Relaxed structures from a DFT study of N on Si's site in free-standing monolayer MoSi2N4

They can include metastable forms and reference structures, such as a clean host or a free molecule. Learned potentials proposed many of the starting structures, and made any amorphous part.

A slab (Mo36N145Si71, charge +1, net moment 2 μB), relaxed in HSE06:
252
Lattice="17.2989 0 0 -8.6494 14.9813 0 0 0 23" pbc="T T F"
N 14.407 3.334 7.949
N 1.436 0.836 7.996
N 4.316 0.834 7.99
N 7.199 0.833 7.977
N 10.081 0.832 7.964
N 12.966 0.833 7.955
N 15.857 0.837 7.975
N -0.004 3.327 7.975
N 2.879 3.327 7.984
N 5.759 3.329 7.979
N 8.639 3.33 7.969
N 11.521 3.332 7.955
N -1.446 5.833 7.955
N 1.439 5.824 7.976
N 4.321 5.825 7.981
N 7.201 5.828 7.977
N 10.082 5.831 7.967
N 12.966 5.834 7.955
N -2.888 8.332 7.964
N -0.002 8.327 7.97
N 2.882 8.323 7.98
N 5.763 8.325 7.982
N 8.644 8.328 7.977
N 11.526 8.331 7.969
N -4.33 10.827 7.977
N -1.446 10.824 7.974
N 1.44 10.821 7.975
N 4.324 10.821 7.98
N 7.207 10.824 7.981
N 10.088 10.826 7.979
N -5.772 13.323 7.99
N -2.89 13.321 7.982
N -0.006 13.318 7.974
N 2.879 13.317 7.97
N 5.767 13.32 7.976
N 8.649 13.322 7.984
Si 11.523 1.666 8.445
Si 14.408 1.669 8.439
Si -1.449 4.166 8.439
Si 12.964 4.167 8.437
Si -2.889 6.665 8.445
Si -0.005 1.667 8.481
Si 2.877 1.666 8.484
Si 5.76 1.666 8.472
Si 8.641 1.666 8.459
Si 1.437 4.16 8.466
Si 4.32 4.16 8.471
Si 7.2 4.163 8.464
Si 10.081 4.165 8.452
Si -0.004 6.661 8.453
Si 2.88 6.658 8.468
Si 5.761 6.66 8.47
Si 8.642 6.663 8.462
Si 11.525 6.665 8.452
Si -4.33 9.162 8.459
Si -1.445 9.159 8.458
Si 1.439 9.156 8.464
Si 4.322 9.157 8.471
Si 7.204 9.159 8.47
Si 10.086 9.161 8.464
Si -5.771 11.657 8.472
Si -2.887 11.656 8.467
Si -0.003 11.654 8.463
Si 2.881 11.653 8.464
Si 5.765 11.655 8.468
Si 8.648 11.657 8.471
Si 1.436 14.15 8.458
Si -7.212 14.153 8.484
Si -4.33 14.152 8.479
Si -1.447 14.15 8.467
Si 4.321 14.151 8.453
Si 7.207 14.154 8.466
N -0.006 1.668 10.226
N 2.872 1.664 10.225
N 5.76 1.664 10.21
N 8.644 1.665 10.197
N 11.52 1.666 10.183
N 14.401 1.669 10.175
N -1.453 4.172 10.175
N 1.437 4.151 10.205
N 4.318 4.156 10.21
N 7.199 4.164 10.202
N 10.078 4.166 10.19
N 12.957 4.171 10.174
N -2.89 6.668 10.183
N -0.002 6.659 10.192
N 2.88 6.655 10.207
N 5.758 6.66 10.209
N 8.638 6.665 10.201
N 11.522 6.667 10.19
N -4.328 9.16 10.197
N -1.442 9.157 10.197
N 1.442 9.154 10.203
N 4.323 9.156 10.21
N 7.202 9.162 10.209
N 10.084 9.162 10.202
N -5.769 11.658 10.21
N -2.884 11.653 10.205
N 0.001 11.652 10.202
N 2.884 11.653 10.203
N 5.767 11.657 10.207
N 8.65 11.66 10.21
N -1.443 14.149 10.205
N 1.44 14.149 10.197
N -7.213 14.159 10.225
N -4.328 14.151 10.217
N 4.323 14.151 10.192
N 7.215 14.158 10.205
Mo 5.767 -0.001 11.438
Mo 8.65 0.001 11.428
Mo 11.531 0.003 11.419
Mo 14.411 0.008 11.412
Mo 4.318 2.494 11.445
Mo 7.205 2.499 11.43
Mo 10.085 2.5 11.419
Mo 12.957 2.506 11.399
Mo 15.83 2.513 11.405
Mo -0.009 4.994 11.412
Mo 2.876 4.988 11.433
Mo 5.759 4.994 11.436
Mo 8.641 4.998 11.425
Mo 11.519 5.001 11.412
Mo 14.399 5.003 11.399
Mo -1.445 7.49 11.419
Mo 1.437 7.487 11.429
Mo 4.317 7.49 11.44
Mo 7.2 7.495 11.435
Mo 10.083 7.496 11.425
Mo 12.968 7.494 11.419
Mo -2.883 9.986 11.428
Mo 0 9.986 11.428
Mo 2.882 9.988 11.433
Mo 5.763 9.994 11.44
Mo 8.646 9.994 11.436
Mo 11.53 9.989 11.43
Mo -7.209 12.492 11.445
Mo -4.323 12.484 11.438
Mo -1.44 12.483 11.432
Mo 1.443 12.485 11.428
Mo 4.326 12.49 11.429
Mo 7.209 12.493 11.433
Mo -0.004 0.01 11.461
Mo 2.88 0.002 11.452
Mo 1.431 2.495 11.46
N 11.534 1.671 12.644
N 14.389 1.687 12.614
N -1.474 4.173 12.614
N 1.43 4.157 12.645
N 10.085 4.166 12.646
N 12.959 4.17 12.631
N -0.008 6.649 12.647
N -2.888 6.654 12.644
N 11.526 6.661 12.646
N 4.329 14.161 12.647
N 7.206 14.161 12.645
N -0.074 1.707 12.74
N 2.879 1.658 12.683
N 5.775 1.666 12.661
N 8.654 1.667 12.653
N 4.319 4.159 12.665
N 7.205 4.163 12.657
N 2.869 6.648 12.666
N 5.759 6.659 12.665
N 8.643 6.662 12.656
N -4.324 9.15 12.653
N -1.44 9.148 12.653
N 1.439 9.151 12.657
N 4.319 9.158 12.667
N 7.204 9.161 12.665
N 10.088 9.156 12.657
N -5.763 11.644 12.661
N -2.878 11.646 12.66
N 0.005 11.649 12.657
N 2.886 11.656 12.657
N 5.768 11.669 12.666
N 8.648 11.658 12.665
N -4.317 14.145 12.67
N -1.434 14.147 12.66
N -7.205 14.156 12.683
N 1.448 14.151 12.653
N -0.222 1.792 14.144
Si 14.415 1.715 14.336
Si -1.486 4.136 14.336
Si 5.79 1.656 14.402
Si 8.666 1.663 14.392
Si 11.546 1.672 14.382
Si 1.427 4.048 14.367
Si 4.318 4.142 14.406
Si 7.205 4.161 14.397
Si 10.082 4.166 14.385
Si 12.946 4.178 14.368
Si -2.882 6.643 14.382
Si 0.002 6.621 14.384
Si 2.864 6.616 14.407
Si 5.757 6.655 14.405
Si 8.642 6.663 14.395
Si 11.524 6.664 14.384
Si -4.315 9.142 14.392
Si -1.43 9.137 14.392
Si 1.447 9.139 14.397
Si 4.325 9.155 14.407
Si 7.206 9.165 14.405
Si 10.09 9.158 14.397
Si -5.747 11.636 14.402
Si -2.867 11.639 14.4
Si 0.016 11.643 14.396
Si 2.9 11.655 14.397
Si 5.793 11.69 14.407
Si 8.663 11.667 14.406
Si -4.305 14.138 14.417
Si -1.422 14.141 14.4
Si 1.463 14.148 14.392
Si 4.358 14.166 14.384
Si 7.299 14.218 14.368
Si 2.889 1.61 14.45
Si -7.158 14.171 14.45
N 15.989 1.009 14.705
N -0.087 3.127 14.705
N 4.382 0.818 14.894
N 7.237 0.826 14.884
N 10.114 0.833 14.877
N 13.012 0.852 14.868
N 2.885 3.3 14.888
N 5.772 3.324 14.887
N 8.65 3.329 14.879
N 11.524 3.335 14.87
N 14.379 3.35 14.856
N 1.411 5.736 14.876
N -1.44 5.783 14.868
N 4.318 5.811 14.893
N 7.204 5.826 14.886
N 10.086 5.829 14.876
N 12.965 5.831 14.87
N -2.872 8.303 14.877
N 0.008 8.29 14.877
N 2.881 8.297 14.888
N 5.766 8.323 14.893
N 8.647 8.326 14.886
N 11.533 8.322 14.879
N -4.305 10.798 14.884
N -1.423 10.802 14.883
N 1.459 10.81 14.883
N 4.346 10.835 14.888
N 7.218 10.833 14.893
N 10.098 10.818 14.887
N -5.725 13.274 14.895
N -2.855 13.3 14.889
N 0.025 13.309 14.883
N 2.915 13.326 14.877
N 8.675 13.33 14.888
N 5.829 13.388 14.876
N 1.603 0.739 15.051

A slab (Mo36N145Si71, charge +1), relaxed in HSE06:
252
Lattice="17.2989 0 0 -8.6494 14.9813 0 0 0 23" pbc="T T F"
N 1.439 0.834 8.039
N 4.325 0.833 8.037
N 7.208 0.833 8.043
N 10.089 0.833 8.043
N 12.973 0.833 8.037
N 15.859 0.834 8.039
N -0.001 3.327 8.039
N 2.884 3.331 8.034
N 5.768 3.33 8.042
N 8.649 3.33 8.047
N 11.53 3.33 8.042
N 14.413 3.33 8.034
N -1.443 5.827 8.037
N 1.442 5.827 8.037
N 4.326 5.828 8.042
N 7.208 5.827 8.049
N 10.09 5.827 8.049
N 12.972 5.828 8.042
N -2.884 8.324 8.043
N -0.001 8.325 8.039
N 2.883 8.324 8.043
N 5.766 8.323 8.047
N 8.649 8.323 8.049
N 11.532 8.323 8.047
N -4.325 10.819 8.043
N -1.442 10.82 8.042
N 1.441 10.82 8.042
N 4.324 10.819 8.043
N 7.207 10.818 8.042
N 10.091 10.818 8.042
N -5.767 13.316 8.037
N -2.883 13.316 8.039
N -0.001 13.317 8.042
N 2.881 13.316 8.039
N 5.766 13.316 8.037
N 8.649 13.315 8.034
Si -0.001 1.665 8.532
Si 2.884 1.666 8.521
Si 5.767 1.665 8.529
Si 8.649 1.665 8.536
Si 11.53 1.665 8.53
Si 14.414 1.666 8.521
Si -1.444 4.162 8.521
Si 1.442 4.162 8.521
Si 4.326 4.163 8.526
Si 7.208 4.162 8.537
Si 10.089 4.162 8.537
Si 12.971 4.163 8.526
Si -2.885 6.66 8.53
Si -0.001 6.66 8.524
Si 2.884 6.66 8.53
Si 5.766 6.659 8.537
Si 8.649 6.659 8.54
Si 11.531 6.659 8.537
Si -4.326 9.155 8.536
Si -1.442 9.156 8.531
Si 1.441 9.156 8.531
Si 4.324 9.155 8.536
Si 7.207 9.154 8.537
Si 10.09 9.154 8.537
Si 8.649 11.65 8.526
Si -5.767 11.651 8.529
Si -2.883 11.652 8.531
Si -0.001 11.652 8.532
Si 2.882 11.652 8.531
Si 5.765 11.651 8.53
Si -7.209 14.148 8.521
Si -4.324 14.148 8.524
Si -1.441 14.149 8.531
Si 1.44 14.149 8.531
Si 4.323 14.148 8.524
Si 7.208 14.148 8.521
N -0.001 1.665 10.278
N 2.88 1.667 10.26
N 5.767 1.666 10.268
N 8.649 1.665 10.274
N 11.53 1.666 10.268
N 14.418 1.667 10.26
N -1.443 4.158 10.26
N 1.442 4.158 10.26
N 4.326 4.163 10.265
N 7.208 4.161 10.275
N 10.09 4.161 10.275
N 12.971 4.163 10.265
N -2.885 6.66 10.268
N -0.001 6.66 10.262
N 2.884 6.66 10.268
N 5.765 6.66 10.275
N 8.649 6.659 10.277
N 11.532 6.66 10.275
N -4.326 9.155 10.274
N -1.443 9.156 10.269
N 1.441 9.156 10.269
N 4.325 9.155 10.274
N 7.206 9.155 10.275
N 10.091 9.155 10.275
N 8.649 11.65 10.265
N -5.767 11.651 10.268
N -2.884 11.652 10.269
N -0.001 11.652 10.27
N 2.883 11.652 10.269
N 5.765 11.651 10.268
N -4.324 14.148 10.262
N -1.442 14.15 10.269
N 1.441 14.15 10.269
N 4.323 14.148 10.262
N -7.212 14.15 10.26
N 7.211 14.15 10.26
Mo -0.001 0 11.501
Mo 2.884 0 11.483
Mo 5.765 0 11.497
Mo 8.649 0 11.502
Mo 11.533 0 11.497
Mo 14.414 0 11.483
Mo -1.442 2.497 11.501
Mo 1.441 2.497 11.501
Mo 4.325 2.498 11.492
Mo 7.207 2.496 11.506
Mo 10.091 2.496 11.506
Mo 12.973 2.498 11.492
Mo -2.885 4.994 11.492
Mo -0.001 4.995 11.483
Mo 2.883 4.995 11.492
Mo 5.766 4.994 11.503
Mo 8.649 4.993 11.507
Mo 11.532 4.994 11.503
Mo -4.324 7.491 11.506
Mo -1.442 7.49 11.497
Mo 1.44 7.49 11.497
Mo 4.322 7.491 11.506
Mo 7.207 7.491 11.507
Mo 10.091 7.491 11.507
Mo -5.766 9.989 11.506
Mo -2.883 9.988 11.502
Mo -0.001 9.988 11.5
Mo 2.882 9.988 11.502
Mo 5.765 9.989 11.506
Mo 8.649 9.987 11.503
Mo -7.209 12.484 11.492
Mo -4.326 12.486 11.497
Mo -1.442 12.485 11.5
Mo 1.441 12.485 11.5
Mo 4.324 12.486 11.497
Mo 7.207 12.484 11.492
N 2.881 1.665 12.705
N 5.755 1.662 12.733
N 8.649 1.662 12.737
N 11.543 1.662 12.733
N 14.417 1.665 12.705
N -1.442 4.16 12.705
N 1.44 4.16 12.705
N 4.32 4.16 12.728
N 7.205 4.16 12.737
N 10.092 4.16 12.737
N 12.977 4.16 12.728
N -2.876 6.65 12.733
N -0.001 6.651 12.722
N 2.875 6.65 12.733
N 5.763 6.658 12.737
N 8.649 6.659 12.738
N 11.535 6.658 12.737
N -4.323 9.157 12.737
N -1.441 9.153 12.73
N 1.439 9.153 12.73
N 4.321 9.157 12.737
N 7.207 9.158 12.737
N 10.091 9.158 12.737
N -5.77 11.663 12.733
N -2.885 11.655 12.73
N -0.001 11.652 12.73
N 2.884 11.655 12.73
N 5.769 11.663 12.733
N 8.649 11.657 12.728
N -1.445 14.149 12.73
N 1.444 14.149 12.73
N -7.21 14.151 12.705
N -4.332 14.153 12.722
N 4.331 14.153 12.722
N 7.209 14.151 12.705
N -0.001 1.665 12.807
N 0 1.665 14.292
Si 2.831 1.7 14.418
Si 14.466 1.7 14.418
Si -1.447 4.1 14.418
Si 1.446 4.1 14.418
Si -7.265 14.176 14.418
Si 7.264 14.176 14.418
Si 5.74 1.667 14.469
Si 8.649 1.663 14.474
Si 11.557 1.666 14.469
Si 4.33 4.165 14.462
Si 7.207 4.16 14.473
Si 10.09 4.16 14.473
Si 12.967 4.165 14.462
Si -2.872 6.636 14.469
Si -0.001 6.633 14.454
Si 2.871 6.636 14.469
Si 5.764 6.66 14.473
Si 8.649 6.659 14.475
Si 11.534 6.66 14.473
Si -1.44 9.148 14.466
Si 1.439 9.148 14.466
Si -4.324 9.156 14.474
Si 4.322 9.156 14.474
Si 7.206 9.156 14.473
Si 10.092 9.156 14.473
Si 8.649 11.645 14.462
Si -5.781 11.674 14.469
Si -2.889 11.657 14.466
Si -0.001 11.652 14.466
Si 2.888 11.658 14.466
Si 5.78 11.674 14.469
Si -4.348 14.162 14.454
Si -1.449 14.151 14.466
Si 1.448 14.151 14.466
Si 4.347 14.162 14.454
N 1.228 0.956 14.823
N 16.07 0.956 14.822
N 0 3.083 14.822
N 4.254 0.846 14.949
N 13.044 0.846 14.949
N -1.419 5.759 14.949
N 1.418 5.759 14.949
N -5.814 13.371 14.949
N 5.813 13.371 14.949
N 7.19 0.835 14.96
N 10.108 0.835 14.96
N 2.881 3.329 14.951
N 5.759 3.328 14.964
N 8.649 3.327 14.966
N 11.539 3.328 14.964
N 14.416 3.329 14.951
N 4.319 5.821 14.964
N 7.205 5.825 14.965
N 10.093 5.825 14.965
N 12.978 5.821 14.964
N -2.878 8.307 14.96
N -0.001 8.3 14.954
N 2.876 8.307 14.96
N 5.764 8.324 14.966
N 8.649 8.326 14.965
N 11.534 8.324 14.966
N -4.336 10.834 14.96
N -1.446 10.818 14.957
N 1.444 10.818 14.957
N 4.335 10.834 14.96
N 7.209 10.827 14.964
N 10.088 10.826 14.964
N -2.904 13.329 14.953
N -0.001 13.321 14.957
N 2.903 13.329 14.954
N 8.649 13.318 14.951

A slab (Mo36N145Si71, net moment 1 μB), relaxed in HSE06:
252
Lattice="17.2989 0 0 -8.6494 14.9813 0 0 0 23" pbc="T T F"
N 1.44 0.833 8.037
N 4.325 0.833 8.035
N 7.209 0.833 8.04
N 10.09 0.832 8.04
N 12.973 0.833 8.034
N 15.859 0.834 8.037
N 0 3.327 8.037
N 2.885 3.331 8.031
N 5.768 3.33 8.039
N 8.649 3.329 8.044
N 11.53 3.33 8.039
N 14.414 3.33 8.031
N -1.443 5.827 8.034
N 1.442 5.827 8.035
N 4.326 5.828 8.039
N 7.208 5.827 8.046
N 10.09 5.826 8.046
N 12.972 5.828 8.038
N -2.884 8.324 8.04
N 0 8.325 8.036
N 2.884 8.324 8.04
N 5.766 8.323 8.044
N 8.649 8.322 8.046
N 11.532 8.323 8.044
N -4.325 10.819 8.04
N -1.441 10.82 8.038
N 1.441 10.82 8.038
N 4.324 10.819 8.04
N 7.207 10.818 8.039
N 10.092 10.818 8.038
N -5.766 13.316 8.035
N -2.882 13.316 8.036
N 0 13.317 8.038
N 2.882 13.316 8.036
N 5.766 13.316 8.035
N 8.649 13.315 8.031
Si 0 1.665 8.539
Si 2.884 1.666 8.527
Si 5.768 1.665 8.535
Si 8.649 1.665 8.541
Si 11.531 1.665 8.535
Si 14.414 1.666 8.527
Si -1.443 4.162 8.527
Si 1.443 4.162 8.527
Si 4.327 4.163 8.532
Si 7.209 4.162 8.542
Si 10.09 4.162 8.542
Si 12.972 4.163 8.532
Si -2.885 6.66 8.535
Si 0 6.66 8.529
Si 2.884 6.66 8.535
Si 5.767 6.659 8.542
Si 8.649 6.658 8.545
Si 11.532 6.659 8.542
Si -4.325 9.155 8.541
Si -1.442 9.156 8.537
Si 1.441 9.156 8.536
Si 4.325 9.155 8.541
Si 7.207 9.154 8.542
Si 10.091 9.154 8.542
Si 8.649 11.65 8.532
Si -5.766 11.651 8.535
Si -2.883 11.652 8.536
Si 0 11.652 8.537
Si 2.882 11.652 8.537
Si 5.766 11.65 8.535
Si -7.209 14.148 8.527
Si -4.323 14.148 8.53
Si -1.441 14.149 8.536
Si 1.441 14.149 8.537
Si 4.323 14.148 8.529
Si 7.208 14.148 8.527
N 0.002 1.664 10.281
N 2.88 1.669 10.262
N 5.767 1.664 10.27
N 8.651 1.665 10.275
N 11.53 1.667 10.27
N 14.415 1.666 10.261
N -1.444 4.161 10.261
N 1.441 4.157 10.261
N 4.329 4.163 10.267
N 7.208 4.163 10.276
N 10.089 4.159 10.277
N 12.973 4.163 10.266
N -2.886 6.659 10.269
N 0.002 6.661 10.263
N 2.884 6.662 10.27
N 5.765 6.658 10.276
N 8.651 6.658 10.279
N 11.532 6.661 10.277
N -4.323 9.155 10.275
N -1.443 9.158 10.27
N 1.441 9.155 10.27
N 4.327 9.155 10.276
N 7.206 9.156 10.276
N 10.091 9.154 10.276
N 5.764 11.649 10.27
N 8.651 11.649 10.267
N -5.766 11.652 10.269
N -2.884 11.65 10.27
N 0.001 11.652 10.271
N 2.882 11.653 10.271
N -7.212 14.148 10.262
N -4.321 14.148 10.264
N 1.44 14.148 10.271
N 4.324 14.147 10.263
N -1.441 14.151 10.27
N 7.21 14.151 10.261
Mo -0.001 -0.001 11.502
Mo 2.885 -0.001 11.483
Mo 5.766 0 11.497
Mo 8.649 -0.001 11.502
Mo 11.533 0 11.497
Mo -1.443 2.497 11.5
Mo 1.442 2.498 11.502
Mo 4.326 2.497 11.491
Mo 7.207 2.496 11.506
Mo 10.091 2.495 11.506
Mo 12.972 2.498 11.491
Mo -2.885 4.995 11.491
Mo 0 4.996 11.482
Mo 2.884 4.995 11.491
Mo 5.767 4.994 11.503
Mo 8.649 4.993 11.507
Mo 11.532 4.994 11.503
Mo -4.323 7.491 11.506
Mo -1.441 7.491 11.497
Mo 1.441 7.491 11.497
Mo 4.323 7.491 11.506
Mo 7.207 7.491 11.507
Mo 10.092 7.491 11.507
Mo -5.765 9.989 11.505
Mo -2.883 9.988 11.502
Mo 0 9.988 11.5
Mo 2.882 9.988 11.502
Mo 5.765 9.989 11.506
Mo 8.649 9.987 11.503
Mo -7.207 12.483 11.491
Mo -4.325 12.485 11.497
Mo -1.442 12.485 11.5
Mo 1.441 12.484 11.5
Mo 4.324 12.485 11.497
Mo 7.208 12.483 11.491
Mo 5.764 14.98 11.482
N 2.881 1.667 12.703
N 5.755 1.66 12.731
N 8.651 1.661 12.736
N 11.542 1.664 12.731
N 14.415 1.663 12.702
N -1.442 4.162 12.702
N 1.44 4.159 12.703
N 4.323 4.159 12.726
N 7.205 4.161 12.736
N 10.092 4.158 12.736
N 12.979 4.159 12.727
N -2.877 6.649 12.731
N 0.002 6.651 12.72
N 2.875 6.653 12.731
N 5.763 6.657 12.736
N 8.651 6.658 12.736
N 11.534 6.659 12.735
N -4.32 9.157 12.736
N -1.441 9.155 12.729
N 1.439 9.152 12.729
N 4.323 9.157 12.736
N 7.206 9.159 12.736
N 10.09 9.157 12.735
N -5.77 11.664 12.731
N -2.885 11.653 12.729
N 0.001 11.652 12.729
N 2.883 11.656 12.729
N 5.768 11.661 12.731
N 8.651 11.656 12.726
N -7.21 14.148 12.703
N 1.443 14.148 12.729
N -4.329 14.152 12.72
N -1.445 14.15 12.729
N 4.332 14.152 12.72
N 7.207 14.152 12.703
N 0.001 1.664 12.808
N 0 1.665 14.288
Si 2.833 1.7 14.412
Si 14.466 1.7 14.411
Si -1.448 4.1 14.411
Si 1.447 4.1 14.412
Si 0 6.632 14.448
Si -7.264 14.175 14.411
Si -4.347 14.162 14.448
Si 4.347 14.162 14.449
Si 7.264 14.175 14.412
Si 5.741 1.666 14.463
Si 8.65 1.663 14.468
Si 11.558 1.666 14.463
Si 4.331 4.165 14.456
Si 7.208 4.16 14.468
Si 10.091 4.159 14.468
Si 12.968 4.165 14.456
Si -2.872 6.635 14.463
Si 2.872 6.636 14.463
Si 5.765 6.659 14.468
Si 8.65 6.658 14.469
Si 11.534 6.659 14.468
Si -1.44 9.148 14.46
Si 1.44 9.148 14.461
Si -4.323 9.156 14.468
Si 4.323 9.156 14.468
Si 7.206 9.156 14.468
Si 10.093 9.156 14.468
Si 8.649 11.645 14.456
Si -5.78 11.673 14.463
Si -2.888 11.657 14.461
Si 0 11.652 14.461
Si 2.888 11.657 14.461
Si 5.78 11.673 14.463
Si -1.449 14.151 14.461
Si 1.449 14.151 14.461
N 1.23 0.954 14.824
N 16.069 0.955 14.824
N 0 3.084 14.824
N 4.255 0.846 14.952
N 7.191 0.835 14.963
N 10.108 0.835 14.963
N 13.044 0.846 14.952
N 2.882 3.329 14.953
N 5.76 3.327 14.966
N 8.649 3.327 14.969
N 11.539 3.328 14.966
N 14.417 3.328 14.953
N -1.418 5.758 14.951
N 1.419 5.759 14.952
N 4.32 5.821 14.966
N 7.206 5.825 14.968
N 10.093 5.825 14.968
N 12.979 5.821 14.966
N -2.877 8.307 14.963
N 0 8.299 14.957
N 2.877 8.307 14.963
N 5.764 8.324 14.969
N 8.649 8.325 14.968
N 11.535 8.324 14.969
N -4.336 10.833 14.963
N -1.445 10.818 14.96
N 1.445 10.818 14.96
N 4.335 10.833 14.963
N 7.21 10.827 14.966
N 10.089 10.826 14.966
N -2.903 13.328 14.957
N 0 13.32 14.96
N 2.903 13.329 14.957
N 8.649 13.319 14.952
N -5.813 13.37 14.952
N 5.813 13.37 14.952
